Relaxed structures from a DFT study of the reaction MoCl4* → MoCl3* + Cl* on Mo(110) precovered with 5.3 Cl per nm²

They can include metastable forms and reference structures, such as a clean host or a free molecule. Learned potentials proposed many of the starting structures, and made any amorphous part.

A slab (Cl6Mo64), relaxed in rev-vdW-DF2 with the first 32 atoms held:
70
Lattice="10.9074 0 0 -3.6358 10.2836 0 0 0 22.5" pbc="T T F"
Mo 0 0 6
Mo 2.727 0 6
Mo 5.454 0 6
Mo 8.181 0 6
Mo -0.909 2.571 6
Mo 1.818 2.571 6
Mo 4.545 2.571 6
Mo 7.272 2.571 6
Mo -1.818 5.142 6
Mo 0.909 5.142 6
Mo 3.636 5.142 6
Mo 6.363 5.142 6
Mo -2.727 7.713 6
Mo 0 7.713 6
Mo 2.727 7.713 6
Mo 5.454 7.713 6
Mo 0.909 1.285 8.226
Mo 3.636 1.285 8.226
Mo 6.363 1.285 8.226
Mo 9.089 1.285 8.226
Mo 0 3.856 8.226
Mo 2.727 3.856 8.226
Mo 5.454 3.856 8.226
Mo 8.181 3.856 8.226
Mo -0.909 6.427 8.226
Mo 1.818 6.427 8.226
Mo 4.545 6.427 8.226
Mo 7.272 6.427 8.226
Mo -1.818 8.998 8.226
Mo 0.909 8.998 8.226
Mo 3.636 8.998 8.226
Mo 6.363 8.998 8.226
Mo -0.001 0.01 10.442
Mo 1.836 2.575 10.421
Mo 3.638 5.123 10.422
Mo 5.444 7.711 10.442
Mo 8.182 -0.001 10.541
Mo 4.557 2.562 10.465
Mo 7.285 2.559 10.457
Mo 9.994 2.569 10.492
Mo -1.818 5.15 10.453
Mo 0.902 5.147 10.467
Mo 6.369 5.135 10.463
Mo -2.717 7.706 10.488
Mo -0.007 7.71 10.453
Mo 2.728 7.718 10.492
Mo -0.9 10.28 10.463
Mo 1.834 10.275 10.456
Mo 0.954 1.274 12.627
Mo 3.583 1.347 12.576
Mo 0.076 3.858 12.571
Mo 2.726 3.857 12.623
Mo 5.378 3.886 12.577
Mo 8.207 3.856 12.649
Mo 1.843 6.355 12.571
Mo 4.572 6.39 12.627
Mo 7.232 6.439 12.575
Mo -1.843 9.033 12.575
Mo 0.92 8.975 12.649
Mo 6.298 1.331 12.674
Mo 9.118 1.319 12.674
Mo -0.824 6.367 12.712
Mo 3.614 8.962 12.674
Mo 6.406 8.968 12.693
Cl 10.546 0.413 14.572
Cl 7.78 2.264 14.576
Cl 8.394 5.581 14.56
Cl 4.947 7.919 14.571
Cl -0.644 8.221 14.558
Cl 2.279 9.906 14.579
